Relaxed point defects in Ti4TaN4 (I4/m)

Each is one defect in a periodic cell, named by the atoms that it adds and removes. Nearby atoms may have rearranged, and its site needn't be the most stable one. Unless it was free, the lattice is the bulk crystal's, which may come from another functional.

One interstitial P atom (N32PTa8Ti32), relaxed in r2SCAN with the lattice free:
73
Lattice="-6.7337 6.7337 0 6.7337 6.7337 0 0 -6.7337 -8.5649" pbc="T T T"
N -1.301 -2.68 -6.415
Ti 0.7 -2.062 -6.411
N 2.698 -1.333 -6.421
Ti -2.064 -0.675 -6.418
Ti -4.674 0.693 -6.411
Ti 2.069 0.666 -6.418
N -2.693 1.325 -6.421
N 4.06 1.299 -6.415
Ti -0.695 2.053 -6.411
Ti 6.066 2.062 -6.418
N -5.402 2.691 -6.421
N 1.306 2.671 -6.415
Ta -3.364 3.362 -6.389
N -1.327 4.034 -6.421
Ti 0.673 4.663 -6.418
N 2.678 5.426 -6.415
Ti -2.055 6.032 -6.411
Ta 3.369 3.362 -6.236
N 0.682 -2.031 -4.291
N -2.024 -0.684 -4.284
Ta 0.002 -0.004 -4.287
N 2.029 0.675 -4.284
Ti -2.684 1.284 -4.287
Ti 4.05 1.284 -4.288
N -0.677 2.022 -4.291
Ti -5.443 2.682 -4.287
Ti 1.291 2.682 -4.288
Ti -1.286 4.043 -4.287
Ti 5.447 4.043 -4.288
N 0.682 4.703 -4.284
Ti -4.045 5.441 -4.287
Ti 2.688 5.441 -4.288
N -2.024 6.05 -4.291
Ta 0.002 6.729 -4.287
N 2.029 7.409 -4.291
N -0.677 8.756 -4.284
Ta -3.364 3.362 -2.339
Ti 2.06 0.693 -2.164
N -2.673 1.299 -2.16
Ti -0.668 2.062 -2.157
N 1.331 2.691 -2.154
Ta 3.369 3.362 -2.186
N 5.407 4.034 -2.154
N -1.301 4.054 -2.16
Ti -6.061 4.663 -2.157
Ti 0.7 4.672 -2.164
N -4.056 5.426 -2.16
N 2.698 5.4 -2.154
Ti 4.679 6.032 -2.164
Ti -2.064 6.059 -2.157
Ti 2.069 7.4 -2.157
N -2.693 8.058 -2.154
Ti -0.695 8.786 -2.164
N 1.306 9.405 -2.16
N -0.652 2.037 -0.005
Ti 1.33 2.69 -0.005
P -3.364 3.362 -0.005
Ti -1.172 4.089 -0.005
N 0.754 4.713 -0.005
Ti 2.697 5.402 -0.005
Ti -4.091 5.555 -0.005
N 4.72 5.978 -0.005
N -2.039 6.075 -0.005
Ta -6.731 6.729 -0.005
Ta 0.002 6.729 -0.005
N 2.044 7.384 -0.005
N -4.715 7.481 -0.005
Ti 4.096 7.904 -0.005
Ti -2.692 8.057 -0.005
N -0.749 8.745 -0.005
Ti 1.177 9.369 -0.005
Ti -1.325 10.769 -0.005
N 0.657 11.422 -0.005
